Relaxed point defects in LiZr2Cu3O6 (P63/mcm)

Each is one defect in a periodic cell, named by the atoms that it adds and removes. Nearby atoms may have rearranged, and its site needn't be the most stable one. Unless it was free, the lattice is the bulk crystal's, which may come from another functional.

One O vacancy (Cu18Li6O35Zr12, charge +2), loosely relaxed in r2SCAN:
71
Lattice="8.401 4.8503 0 0 9.7007 0 0 0 11.4849" pbc="T T T"
Zr 8.389 8.094 0.028
Li 5.553 9.703 0.033
Zr 8.398 11.313 0.048
Li 2.862 4.848 0.093
Zr 5.667 6.452 0.127
Zr 5.656 12.948 0.12
O 1.866 3.049 1.008
O 1.869 6.667 1.024
O 4.518 8.009 0.997
O 4.508 11.392 0.991
O 4.715 4.852 1.085
O 7.452 6.552 1.102
O 7.572 9.699 1.081
O 7.437 12.849 1.106
Cu 1.849 3.067 2.84
Cu 4.597 8 2.833
Cu 4.555 11.372 2.825
Cu 4.732 4.862 2.904
Cu 7.373 6.551 2.917
Cu 1.847 6.68 2.852
Cu 7.528 9.711 2.908
Cu 7.388 12.842 2.923
Cu 2.812 9.631 3.027
O 1.772 3.126 4.661
O 4.748 4.859 4.71
O 7.394 6.544 4.727
O 1.758 6.579 4.67
O 4.611 7.984 4.662
O 1.914 9.708 4.665
O 7.538 9.715 4.726
O 4.597 11.408 4.653
O 7.41 12.851 4.733
Zr 2.765 1.617 5.739
Zr 5.586 3.236 5.742
Li 2.813 4.849 5.728
Li 8.397 4.852 5.683
Zr 2.766 8.085 5.72
Zr 5.593 6.463 5.788
Zr 8.38 8.097 5.755
Li 5.598 9.703 5.784
Zr 8.384 11.312 5.808
O 0.969 1.705 6.808
O 3.735 3.173 6.753
O 0.832 4.841 6.832
O 6.406 4.842 6.827
O 3.728 6.535 6.76
O 0.983 8.009 6.819
O 6.559 8.007 6.824
O 3.617 9.699 6.796
O 6.544 11.408 6.829
Cu 0.952 1.62 8.626
Cu 3.777 3.306 8.555
Cu 6.408 4.844 8.647
Cu 3.772 6.403 8.564
Cu 6.583 8.007 8.646
Cu 0.962 8.086 8.636
Cu 3.551 9.698 8.622
Cu 0.889 4.842 8.657
Cu 6.578 11.401 8.653
O 3.858 3.317 10.375
O 3.86 6.389 10.384
O 0.934 1.609 10.466
O 6.429 4.849 10.488
O 0.883 4.857 10.497
O 6.58 7.969 10.479
O 0.933 8.094 10.475
O 3.551 9.703 10.479
O 6.588 11.429 10.486
Li 8.287 4.854 11.047
Zr 2.873 1.826 11.172
Zr 2.873 7.882 11.178

One O vacancy (Cu18Li6O35Zr12, charge +1, atomic moments summing to 0.5 μB), loosely relaxed in r2SCAN:
71
Lattice="8.401 4.8503 0 0 9.7007 0 0 0 11.4849" pbc="T T T"
Zr 0.008 6.46 0.029
Li 2.83 4.849 0.072
Zr 5.659 6.457 0.091
Li 5.591 9.701 0.077
Zr 5.651 12.939 0.05
O 1.843 3.136 1.031
O 1.855 6.565 1.038
O 4.62 8.015 1.026
O 4.632 11.383 1.02
O 4.743 4.841 1.058
O 7.445 6.571 1.086
O 7.571 9.695 1.064
O 7.427 12.838 1.081
Cu 2.291 9.685 2.724
Cu 4.478 11.25 2.847
Cu 1.853 3.002 2.854
Cu 4.734 4.856 2.879
Cu 7.473 6.502 2.907
Cu 1.834 6.722 2.859
Cu 4.484 8.142 2.856
Cu 7.535 9.721 2.894
Cu 7.488 12.887 2.903
O 1.983 9.725 4.629
O 1.799 3.112 4.675
O 4.737 4.877 4.691
O 7.407 6.518 4.724
O 1.756 6.58 4.678
O 4.625 8.003 4.682
O 7.564 9.73 4.714
O 4.59 11.377 4.674
O 7.444 12.866 4.723
Zr 5.58 3.229 5.672
Li 8.379 4.854 5.676
Zr 2.778 8.101 5.669
Zr 8.389 8.089 5.71
Li 2.802 4.851 5.759
Zr 5.585 6.473 5.802
Li 5.603 9.704 5.776
Zr 2.78 11.303 5.779
Zr 8.395 11.325 5.838
O 0.963 1.715 6.819
O 3.778 3.163 6.774
O 0.856 4.831 6.809
O 6.388 4.827 6.803
O 3.74 6.558 6.779
O 1 8.018 6.825
O 6.574 8.025 6.802
O 3.597 9.681 6.821
O 6.537 11.409 6.8
Cu 0.992 1.61 8.644
Cu 3.759 3.192 8.592
Cu 0.896 4.841 8.634
Cu 6.426 4.839 8.622
Cu 3.749 6.514 8.598
Cu 6.582 8.009 8.624
Cu 1.005 8.102 8.65
Cu 3.525 9.691 8.647
Cu 6.575 11.403 8.623
O 3.801 3.197 10.426
O 3.814 6.493 10.431
O 6.61 11.421 10.449
O 0.973 1.601 10.493
O 0.872 4.856 10.462
O 6.454 4.855 10.454
O 6.593 7.969 10.45
O 0.966 8.095 10.498
O 3.555 9.701 10.495
Li 8.32 4.849 11.103
Zr 2.86 1.724 11.396
Zr 2.859 7.97 11.375
Zr 0 3.241 11.478

One Li vacancy (Cu18Li5O36Zr12, charge -1), loosely relaxed in r2SCAN:
71
Lattice="8.401 4.8503 0 0 9.7007 0 0 0 11.4849" pbc="T T T"
Zr 0.001 3.218 0.003
Zr 5.615 3.241 0.006
Zr 2.784 8.085 0.002
Li 5.607 9.709 0.015
O 4.624 7.998 1.035
O 7.559 9.701 1.035
O 4.627 11.39 1.039
O 1.818 3.144 1.074
O 4.769 4.85 1.074
O 1.817 6.546 1.072
O 7.348 6.677 1.108
O 2.116 9.701 1.105
O 7.352 12.719 1.109
Cu 1.85 3.197 2.889
Cu 4.706 4.858 2.89
Cu 1.851 6.495 2.887
Cu 7.4 6.597 2.906
Cu 4.638 8.024 2.857
Cu 2.02 9.709 2.904
Cu 7.531 9.71 2.855
Cu 4.643 11.368 2.859
Cu 7.392 12.796 2.907
O 1.847 3.169 4.713
O 4.735 4.865 4.715
O 1.822 6.517 4.711
O 7.421 6.523 4.72
O 4.637 7.995 4.685
O 1.942 9.717 4.719
O 7.559 9.717 4.683
O 4.612 11.388 4.686
O 7.439 12.858 4.722
Li 0.001 0.001 5.741
Zr 5.592 3.23 5.709
Li 2.801 4.85 5.749
Zr 2.806 8.081 5.702
Zr 8.399 8.092 5.702
Li 5.602 9.699 5.734
Zr 0.001 6.458 5.779
Zr 5.6 6.47 5.78
Zr 2.812 11.32 5.777
O 0.963 1.694 6.76
O 3.792 3.163 6.798
O 0.843 4.833 6.799
O 6.461 4.834 6.761
O 3.767 6.554 6.795
O 0.983 8.026 6.758
O 6.579 8.036 6.77
O 3.668 9.684 6.772
O 6.557 11.383 6.77
Cu 1.014 1.756 8.575
Cu 3.762 3.179 8.625
Cu 0.873 4.84 8.627
Cu 6.382 4.842 8.575
Cu 3.768 6.522 8.623
Cu 1.007 7.947 8.573
Cu 6.552 8.051 8.594
Cu 3.701 9.69 8.596
Cu 6.553 11.35 8.594
O 1.059 1.828 10.375
O 3.781 3.155 10.446
O 0.849 4.847 10.448
O 6.293 4.843 10.372
O 3.782 6.543 10.444
O 1.059 7.867 10.37
O 6.587 7.992 10.41
O 3.639 9.694 10.413
O 6.582 11.398 10.41
Li 2.799 4.851 11.458
Zr 0.003 6.481 11.479
Zr 5.619 6.451 11.479
Zr 2.796 11.31 11.481

One Cu vacancy (Cu17Li6O36Zr12, charge -1), loosely relaxed in r2SCAN:
71
Lattice="8.401 4.8503 0 0 9.7007 0 0 0 11.4849" pbc="T T T"
Zr 0.002 3.231 0
Zr 0.01 6.468 0.016
Zr 2.782 8.129 0.066
Li 0.039 9.701 0.068
Zr 2.789 11.272 0.071
O 1.821 3.18 1.049
O 4.763 4.848 1.036
O 7.408 6.558 1.046
O 1.963 9.7 1.01
O 7.543 9.698 1.045
O 7.399 12.843 1.044
O 1.83 6.517 1.054
O 4.634 8.001 1.055
O 4.637 11.402 1.054
Cu 1.823 3.328 2.869
Cu 4.732 4.854 2.867
Cu 1.839 6.366 2.873
Cu 7.33 6.588 2.869
Cu 4.757 7.959 2.872
Cu 7.517 9.701 2.869
Cu 4.768 11.443 2.87
Cu 7.314 12.809 2.869
O 1.827 3.177 4.689
O 4.762 4.856 4.698
O 1.822 6.515 4.691
O 7.399 6.553 4.693
O 4.637 7.997 4.689
O 1.958 9.704 4.722
O 7.543 9.707 4.694
O 4.631 11.397 4.687
O 7.405 12.839 4.693
Zr 0.002 3.23 5.717
Zr 0.006 6.471 5.744
Zr 2.777 8.135 5.659
Li 0.04 9.701 5.669
Zr 2.782 11.264 5.68
Zr 5.575 3.229 5.758
Li 2.795 4.85 5.764
Zr 5.58 6.471 5.784
Li 5.597 9.7 5.758
O 0.981 1.72 6.786
O 3.77 3.145 6.787
O 0.826 4.844 6.79
O 6.461 4.844 6.791
O 3.764 6.559 6.79
O 0.986 7.988 6.789
O 6.584 8.018 6.79
O 3.68 9.694 6.786
O 6.577 11.389 6.791
Cu 0.974 1.72 8.611
Cu 3.759 3.159 8.607
Cu 0.846 4.843 8.612
Cu 6.487 4.845 8.615
Cu 3.767 6.544 8.611
Cu 0.97 7.984 8.613
Cu 6.548 8.052 8.611
Cu 3.751 9.692 8.613
Cu 6.554 11.35 8.613
O 0.989 1.714 10.435
O 3.767 3.146 10.427
O 0.831 4.852 10.433
O 6.461 4.851 10.439
O 3.775 6.555 10.433
O 0.984 7.983 10.438
O 6.578 8.014 10.432
O 3.682 9.698 10.44
O 6.587 11.383 10.435
Zr 5.572 3.223 11.446
Li 2.796 4.851 11.458
Zr 5.579 6.475 11.462
Li 5.599 9.7 11.467

One Zr vacancy (Cu18Li6O36Zr11, charge -4), loosely relaxed in r2SCAN:
71
Lattice="8.401 4.8503 0 0 9.7007 0 0 0 11.4849" pbc="T T T"
Li 2.775 4.844 0.003
Zr 0.003 6.221 -0.001
Zr 5.596 3.234 0.072
O 4.752 4.859 1.024
O 4.617 11.391 1.028
O 7.428 12.855 1.026
O 2.095 3.265 1.132
O 7.382 6.262 1.132
O 1.784 6.603 1.114
O 4.59 7.942 1.109
O 2.025 9.707 1.108
O 7.322 9.883 1.127
Cu 4.749 4.872 2.839
Cu 4.608 11.37 2.844
Cu 7.446 12.858 2.842
Cu 1.988 3.235 2.902
Cu 7.411 6.361 2.902
Cu 1.798 6.571 2.918
Cu 4.602 7.972 2.913
Cu 2 9.71 2.91
Cu 7.411 9.81 2.897
O 1.909 3.135 4.732
O 4.752 4.949 4.685
O 1.758 6.504 4.748
O 7.361 6.48 4.731
O 4.685 7.971 4.743
O 1.96 9.775 4.74
O 7.541 9.786 4.726
O 4.541 11.334 4.689
O 7.515 12.816 4.687
Zr 0.003 3.232 5.498
Zr 5.603 12.93 5.452
Zr 2.8 8.085 5.571
Li 2.792 4.842 5.739
Li 8.398 4.86 5.74
Li 5.611 9.696 5.737
Zr 2.799 1.62 5.977
Zr 5.604 6.465 5.976
Zr 8.395 11.314 5.979
O 0.892 1.724 6.75
O 3.865 3.215 6.738
O 6.45 4.745 6.742
O 6.652 8.063 6.745
O 6.485 11.436 6.744
O 0.849 4.759 6.753
O 3.704 6.562 6.796
O 1.031 8.06 6.795
O 3.662 9.625 6.802
Cu 1 1.517 8.566
Cu 3.835 3.136 8.568
Cu 6.4 4.81 8.572
Cu 0.968 4.953 8.571
Cu 3.767 6.53 8.643
Cu 0.969 8.026 8.642
Cu 6.416 8.076 8.562
Cu 3.663 9.691 8.649
Cu 6.574 11.45 8.574
O 1.034 1.389 10.333
O 1.074 5.041 10.337
O 6.288 8.112 10.329
O 3.819 3.088 10.369
O 6.373 4.849 10.373
O 6.619 11.463 10.376
O 3.782 6.537 10.461
O 0.968 8.005 10.46
O 3.651 9.709 10.466
Zr 2.797 8.085 11.429
Li 0.005 0.028 11.481
Zr 2.589 1.744 11.48
Zr 5.817 6.587 11.478
Li 5.622 9.681 11.481

One Zr vacancy (Cu18Li6O36Zr11, charge -3, atomic moments summing to 1 μB), loosely relaxed in r2SCAN:
71
Lattice="8.401 4.8503 0 0 9.7007 0 0 0 11.4849" pbc="T T T"
Li 2.781 4.846 0.004
Zr 5.598 3.233 0.056
O 4.757 4.865 1.02
O 4.613 11.392 1.023
O 7.429 12.853 1.027
O 2.103 3.273 1.139
O 7.381 6.257 1.134
O 1.784 6.604 1.113
O 4.594 7.944 1.109
O 2.022 9.709 1.107
O 7.317 9.887 1.131
Cu 4.756 4.878 2.83
Cu 4.607 11.367 2.836
Cu 7.446 12.853 2.84
Cu 2.015 3.234 2.903
Cu 7.391 6.336 2.897
Cu 1.806 6.575 2.914
Cu 4.6 7.978 2.91
Cu 1.999 9.711 2.906
Cu 7.402 9.826 2.893
O 1.896 3.133 4.73
O 4.753 4.945 4.672
O 1.767 6.508 4.741
O 7.371 6.491 4.722
O 4.68 7.97 4.74
O 1.958 9.772 4.734
O 7.543 9.777 4.718
O 4.549 11.341 4.679
O 7.506 12.812 4.685
Zr 5.594 3.236 5.47
Zr 8.397 8.089 5.533
Zr 2.796 8.087 5.586
Li 2.792 4.843 5.74
Li 8.398 4.86 5.74
Li 5.611 9.694 5.738
Zr 0.002 6.458 5.959
Zr 5.606 6.459 5.958
Zr 2.811 11.316 5.961
O 3.859 3.211 6.741
O 6.451 4.749 6.742
O 6.492 11.438 6.738
O 0.905 1.725 6.754
O 0.852 4.768 6.769
O 3.714 6.564 6.802
O 1.025 8.052 6.804
O 6.64 8.054 6.756
O 3.658 9.629 6.809
Cu 1.001 1.503 8.572
Cu 3.835 3.142 8.569
Cu 6.404 4.804 8.571
Cu 0.979 4.949 8.586
Cu 3.764 6.542 8.648
Cu 0.973 8.028 8.649
Cu 6.413 8.081 8.57
Cu 6.564 11.451 8.569
Cu 3.65 9.69 8.653
O 1.021 1.384 10.335
O 1.076 5.03 10.346
O 6.292 8.116 10.332
O 3.816 3.09 10.368
O 6.373 4.85 10.37
O 6.619 11.456 10.37
O 3.785 6.538 10.462
O 0.969 7.997 10.462
O 3.642 9.711 10.468
Zr 2.799 8.085 11.44
Li 0.002 0.021 11.482
Zr 2.59 1.745 11.476
Zr 0.002 6.229 11.483
Zr 5.812 6.586 11.471
Li 5.617 9.684 11.479

One interstitial O atom (Cu18Li6O37Zr12, charge -2), loosely relaxed in r2SCAN:
73
Lattice="8.401 4.8503 0 0 9.7007 0 0 0 11.4849" pbc="T T T"
Li 2.759 4.83 0.001
Li 5.604 9.744 0.001
Zr 0.004 6.466 0.142
Zr 5.603 6.465 0.124
Zr 2.802 1.617 0.491
O 1.691 3.402 0.977
O 4.795 4.793 1.046
O 1.875 6.54 1.005
O 4.552 7.997 1.045
O 1.805 9.465 0.973
O 7.522 9.658 0.999
O 4.907 11.377 0.978
O 7.403 12.904 1.002
O 7.449 6.617 1.052
O 2.805 11.314 2.471
Cu 1.838 6.588 2.842
Cu 7.552 9.679 2.837
Cu 7.393 12.843 2.839
Cu 1.7 3.312 2.875
Cu 4.779 4.817 2.868
Cu 7.445 6.595 2.875
Cu 4.58 8.008 2.87
Cu 1.89 9.502 2.871
Cu 4.832 11.398 2.874
O 1.879 3.178 4.736
O 4.748 4.904 4.697
O 1.798 6.503 4.685
O 7.387 6.502 4.702
O 4.679 7.987 4.7
O 1.914 9.735 4.731
O 7.534 9.743 4.68
O 4.621 11.331 4.734
O 7.469 12.85 4.682
Zr 0.019 3.234 5.569
Zr 2.796 8.103 5.572
Zr 5.588 12.916 5.573
Li 2.77 4.86 5.716
Li 0.009 9.667 5.715
Li 5.628 9.718 5.72
Zr 0 6.464 5.811
Zr 2.806 11.313 5.841
Zr 5.605 6.464 5.888
O 0.842 4.815 6.749
O 1.007 8.024 6.744
O 6.551 11.411 6.749
O 0.962 1.762 6.828
O 3.848 3.136 6.831
O 6.446 4.791 6.776
O 3.732 6.569 6.772
O 6.627 8.036 6.771
O 3.596 9.649 6.837
Cu 0.804 4.888 8.561
Cu 6.462 4.867 8.599
Cu 3.792 6.523 8.594
Cu 0.961 7.949 8.556
Cu 6.556 8.001 8.592
Cu 6.638 11.415 8.561
Cu 1.068 1.688 8.673
Cu 3.729 3.07 8.675
Cu 3.601 9.78 8.681
O 0.786 4.926 10.365
O 6.464 4.919 10.415
O 3.835 6.495 10.411
O 0.943 7.912 10.359
O 6.51 7.977 10.408
O 6.678 11.411 10.364
O 1.057 1.638 10.513
O 3.693 3.108 10.513
O 3.65 9.796 10.519
Zr 0.028 3.232 11.294
Zr 2.786 8.106 11.294
Zr 5.582 12.91 11.299
Li 0.038 9.671 11.478

One interstitial O atom (Cu18Li6O37Zr12, charge -1, atomic moments summing to 1 μB), loosely relaxed in r2SCAN:
73
Lattice="8.401 4.8503 0 0 9.7007 0 0 0 11.4849" pbc="T T T"
Li 0.042 9.684 0
Zr 0.01 6.459 0.129
Zr 5.59 6.459 0.126
Zr 2.815 1.635 0.431
O 1.684 3.37 0.98
O 4.79 4.778 1.049
O 1.873 6.552 1.01
O 7.446 6.61 1.047
O 4.559 8.001 1.05
O 1.848 9.532 0.989
O 7.535 9.655 1.012
O 4.887 11.332 0.976
O 7.402 12.887 1.018
O 2.885 1.761 2.517
Cu 1.701 3.276 2.843
Cu 1.854 6.597 2.839
Cu 7.542 9.67 2.839
Cu 4.802 11.282 2.843
Cu 7.418 12.872 2.842
Cu 4.79 4.853 2.868
Cu 7.415 6.57 2.869
Cu 4.586 8.001 2.871
Cu 1.9 9.551 2.864
O 1.833 3.187 4.709
O 4.754 4.874 4.694
O 1.806 6.514 4.673
O 7.391 6.518 4.699
O 4.657 7.99 4.699
O 1.919 9.721 4.717
O 7.553 9.715 4.67
O 4.652 11.346 4.716
O 7.432 12.842 4.673
Zr 0.003 3.218 5.646
Zr 2.79 8.096 5.618
Zr 5.593 3.228 5.658
Li 2.766 4.861 5.712
Li 0.005 9.673 5.712
Li 5.621 9.714 5.72
Zr 2.795 1.615 5.787
Zr 0.007 6.467 5.79
Zr 5.592 6.456 5.856
O 0.983 1.744 6.825
O 3.82 3.12 6.825
O 0.836 4.829 6.756
O 6.449 4.814 6.792
O 3.738 6.558 6.776
O 0.987 8.018 6.752
O 6.598 8.026 6.778
O 3.592 9.675 6.815
O 6.569 11.395 6.756
Cu 0.821 4.887 8.57
Cu 6.469 4.869 8.613
Cu 3.786 6.518 8.599
Cu 0.959 7.971 8.57
Cu 6.527 8.005 8.598
Cu 6.636 11.398 8.569
Cu 1.077 1.68 8.667
Cu 3.724 3.063 8.674
Cu 3.602 9.787 8.66
O 0.802 4.918 10.375
O 6.46 4.907 10.428
O 3.825 6.5 10.417
O 0.947 7.932 10.38
O 6.494 7.98 10.413
O 6.679 11.402 10.372
O 1.064 1.655 10.505
O 3.708 3.097 10.516
O 3.643 9.798 10.496
Zr 0 3.229 11.272
Zr 2.799 8.117 11.297
Zr 5.604 12.903 11.302
Li 2.765 4.837 11.476
Li 5.605 9.721 11.466

One interstitial Li atom (Cu18Li7O36Zr12, charge +1), loosely relaxed in r2SCAN:
73
Lattice="8.401 4.8503 0 0 9.7007 0 0 0 11.4849" pbc="T T T"
Li 5.603 9.7 0.04
Zr 5.602 6.479 0.174
Zr 2.82 11.317 0.174
Zr 8.399 11.308 0.172
O 1.764 3.156 1.073
O 4.787 4.796 1.068
O 1.854 6.598 1.076
O 7.477 6.561 1.106
O 4.579 8.041 1.062
O 1.945 9.648 1.097
O 7.548 9.643 1.058
O 4.679 11.414 1.066
O 7.382 12.889 1.102
Li 8.4 14.545 1.315
Cu 1.834 3.157 2.9
Cu 4.753 4.857 2.894
Cu 1.826 6.538 2.902
Cu 7.348 6.683 2.926
Cu 4.635 8.025 2.891
Cu 2.119 9.703 2.917
Cu 7.531 9.699 2.887
Cu 4.641 11.369 2.894
Cu 7.342 12.715 2.922
O 1.866 3.138 4.722
O 4.756 4.892 4.716
O 1.793 6.514 4.723
O 7.378 6.544 4.731
O 4.66 7.98 4.713
O 1.991 9.741 4.724
O 7.568 9.742 4.71
O 4.589 11.375 4.716
O 7.446 12.809 4.729
Zr 0.004 3.239 5.656
Zr 5.593 3.234 5.657
Li 2.804 4.849 5.718
Zr 2.81 8.077 5.656
Li 0.003 9.698 5.827
Li 5.603 9.699 5.801
Zr 5.599 6.474 5.88
Zr 2.816 11.312 5.88
Zr 8.4 11.306 5.879
O 0.951 1.715 6.795
O 3.822 3.17 6.82
O 0.835 4.804 6.826
O 6.442 4.809 6.801
O 3.747 6.572 6.824
O 1.014 8.024 6.791
O 6.617 8.031 6.818
O 3.648 9.655 6.826
O 6.543 11.413 6.818
Cu 1.053 1.814 8.603
Cu 3.766 3.176 8.642
Cu 0.874 4.849 8.648
Cu 6.309 4.845 8.609
Cu 3.77 6.524 8.646
Cu 1.049 7.881 8.598
Cu 6.582 8.013 8.638
Cu 3.657 9.687 8.647
Cu 6.571 11.387 8.64
Li 0.008 9.702 10.25
O 1.027 1.661 10.425
O 6.458 4.898 10.43
O 0.933 7.982 10.42
O 3.724 3.137 10.47
O 0.863 4.904 10.477
O 3.825 6.502 10.475
O 6.551 7.954 10.463
O 3.625 9.75 10.473
O 6.639 11.386 10.467
Zr 0.011 3.239 11.36
Zr 5.584 3.233 11.358
Zr 2.804 8.065 11.359
Li 2.804 4.846 11.477

One interstitial Cu atom (Cu19Li6O36Zr12, charge +1), loosely relaxed in r2SCAN:
73
Lattice="8.401 4.8503 0 0 9.7007 0 0 0 11.4849" pbc="T T T"
Li 2.804 4.846 0.005
Li 5.603 9.7 0.049
Zr 2.803 1.618 0.15
Zr 0.005 6.463 0.144
Zr 5.601 6.464 0.146
O 4.589 8.028 1.047
O 7.557 9.656 1.044
O 4.663 11.418 1.048
O 1.765 3.157 1.064
O 4.787 4.795 1.059
O 1.854 6.598 1.064
O 7.449 6.616 1.114
O 1.999 9.644 1.105
O 7.35 12.837 1.112
Cu 8.393 14.543 1.549
Cu 1.822 3.157 2.89
Cu 4.756 4.843 2.886
Cu 1.834 6.545 2.89
Cu 7.387 6.655 2.944
Cu 4.627 8.011 2.878
Cu 2.074 9.697 2.933
Cu 7.546 9.697 2.876
Cu 4.637 11.384 2.881
Cu 7.347 12.752 2.94
O 1.856 3.141 4.711
O 4.76 4.881 4.707
O 1.799 6.52 4.71
O 7.396 6.534 4.748
O 4.65 7.977 4.699
O 1.974 9.729 4.739
O 7.575 9.732 4.698
O 4.592 11.383 4.703
O 7.444 12.83 4.743
Zr 0.012 3.242 5.676
Zr 5.589 3.233 5.677
Li 2.804 4.848 5.714
Zr 2.81 8.067 5.673
Li 0.002 9.698 5.766
Li 5.604 9.699 5.797
Zr 0.004 6.458 5.858
Zr 5.595 6.47 5.858
Zr 2.81 11.32 5.858
O 0.961 1.718 6.799
O 3.809 3.172 6.819
O 0.844 4.816 6.822
O 6.431 4.817 6.801
O 3.754 6.558 6.82
O 1.014 8.013 6.794
O 6.602 8.034 6.806
O 3.657 9.665 6.81
O 6.548 11.398 6.808
Cu 1.043 1.792 8.604
Cu 3.757 3.18 8.639
Cu 6.333 4.845 8.607
Cu 0.885 4.856 8.642
Cu 3.773 6.515 8.641
Cu 1.037 7.902 8.599
Cu 6.572 8.017 8.628
Cu 3.662 9.696 8.632
Cu 6.574 11.38 8.629
O 1.018 1.671 10.423
O 6.455 4.89 10.427
O 0.945 7.983 10.42
Li 0.009 9.701 10.425
O 3.723 3.143 10.468
O 0.872 4.904 10.471
O 3.821 6.498 10.469
O 6.553 7.957 10.452
O 3.628 9.749 10.457
O 6.634 11.388 10.454
Zr 5.586 3.23 11.347
Zr 2.815 8.069 11.349
Zr 0.01 3.248 11.352

One interstitial Zr atom (Cu18Li6O36Zr13, charge +4), loosely relaxed in r2SCAN:
73
Lattice="8.401 4.8503 0 0 9.7007 0 0 0 11.4849" pbc="T T T"
Zr 5.582 3.246 0.184
Zr 2.827 8.1 0.187
Zr 8.397 8.054 0.187
O 4.731 4.924 1.036
O 7.372 6.481 1.041
O 1.731 6.577 1.049
O 4.703 7.996 1.034
O 7.623 9.758 1.048
O 7.438 12.761 1.056
O 1.796 2.833 1.355
O 2.245 9.837 1.363
O 4.354 11.581 1.359
Cu 1.734 4.182 2.861
Cu 4.624 5.005 2.856
Cu 7.357 6.374 2.861
Cu 1.713 6.601 2.86
Cu 4.826 8.055 2.855
Cu 1.118 9.086 2.863
Cu 7.667 9.752 2.857
Cu 5.575 10.963 2.855
Zr 2.8 11.313 2.858
Cu 7.428 12.718 2.864
O 4.357 11.576 4.349
O 1.798 2.832 4.362
O 2.249 9.836 4.359
O 4.732 4.923 4.675
O 7.373 6.48 4.681
O 1.735 6.57 4.669
O 4.71 7.997 4.675
O 7.632 9.76 4.666
O 7.442 12.763 4.673
Zr 0.001 3.208 5.53
Zr 5.572 3.241 5.527
Zr 2.834 8.09 5.526
Zr 5.597 6.466 5.857
Zr 2.804 1.622 5.972
Li 8.269 4.84 6.009
Li 2.86 4.965 6.017
Zr 0.003 6.461 5.971
Li 5.672 9.586 6.013
O 1.036 8.104 6.745
O 3.655 9.665 6.749
O 6.466 11.385 6.743
O 0.944 1.696 6.752
O 3.803 3.188 6.754
O 0.906 4.752 6.752
O 6.392 4.75 6.761
O 3.721 6.635 6.767
O 6.692 8.005 6.763
Cu 0.96 1.721 8.598
Cu 3.816 3.16 8.6
Cu 0.907 4.715 8.603
Cu 6.366 4.727 8.596
Cu 3.72 6.668 8.601
Cu 6.725 7.994 8.597
Cu 1.059 8.132 8.597
Cu 3.614 9.666 8.594
Cu 6.434 11.4 8.595
O 0.941 1.696 10.446
O 3.8 3.184 10.448
O 6.393 4.753 10.433
O 3.723 6.64 10.437
O 6.692 8.008 10.432
O 3.654 9.666 10.441
O 6.466 11.39 10.447
O 0.903 4.756 10.457
O 1.031 8.104 10.452
Li 8.275 4.846 11.188
Li 2.86 4.965 11.188
Li 5.676 9.587 11.19
Zr 2.797 11.313 11.226
Zr 8.395 11.321 11.235
Zr 5.607 6.467 11.341

One interstitial Zr atom (Cu18Li6O36Zr13, charge +3, atomic moments summing to 0.7 μB), loosely relaxed in r2SCAN:
73
Lattice="8.401 4.8503 0 0 9.7007 0 0 0 11.4849" pbc="T T T"
Zr 5.583 3.249 0.209
Zr 2.831 8.085 0.202
Zr 0.011 3.243 0.266
O 4.761 4.944 1.035
O 7.377 6.483 1.034
O 1.725 6.559 1.026
O 4.718 7.987 1.033
O 7.53 9.812 1.005
O 7.462 12.796 1.036
O 1.839 2.774 1.337
O 4.354 11.576 1.35
O 2.257 9.802 1.363
Cu 1.379 3.978 2.858
Cu 4.757 5.024 2.856
Cu 7.373 6.406 2.859
Cu 1.658 6.48 2.856
Cu 4.858 8.075 2.859
Cu 1.146 9.012 2.86
Cu 7.602 9.803 2.855
Cu 5.555 10.967 2.863
Zr 2.817 11.277 2.861
Cu 7.425 12.714 2.858
O 1.841 2.778 4.379
O 2.257 9.802 4.36
O 4.352 11.575 4.371
O 4.762 4.944 4.677
O 7.379 6.479 4.684
O 1.728 6.554 4.686
O 4.72 7.985 4.686
O 7.537 9.813 4.707
O 7.465 12.799 4.681
Zr 0.016 3.238 5.448
Zr 5.583 3.252 5.505
Zr 2.828 8.08 5.511
Zr 5.629 6.474 5.894
Zr 2.787 1.61 5.991
Li 8.271 4.849 5.984
Li 2.867 4.968 5.998
Li 5.693 9.59 5.978
Zr 8.4 11.331 5.975
O 3.806 3.19 6.748
O 0.896 4.749 6.738
O 0.931 1.73 6.752
O 6.403 4.749 6.77
O 3.73 6.624 6.766
O 6.72 8.023 6.759
O 1.044 8.122 6.751
O 3.661 9.65 6.752
O 6.456 11.42 6.753
Cu 0.93 1.767 8.6
Cu 3.83 3.172 8.597
Cu 0.895 4.689 8.598
Cu 6.375 4.716 8.601
Cu 3.727 6.655 8.599
Cu 6.773 8.009 8.597
Cu 1.067 8.151 8.598
Cu 3.619 9.648 8.597
Cu 6.423 11.444 8.597
O 3.806 3.187 10.449
O 6.402 4.753 10.432
O 3.73 6.625 10.433
O 6.718 8.023 10.437
O 1.043 8.12 10.449
O 3.657 9.652 10.443
O 6.457 11.422 10.441
O 0.933 1.731 10.451
O 0.896 4.75 10.459
Li 8.271 4.853 11.21
Li 2.869 4.969 11.203
Li 5.695 9.592 11.228
Zr 2.792 11.309 11.212
Zr 8.395 11.33 11.224
Zr 5.628 6.481 11.308
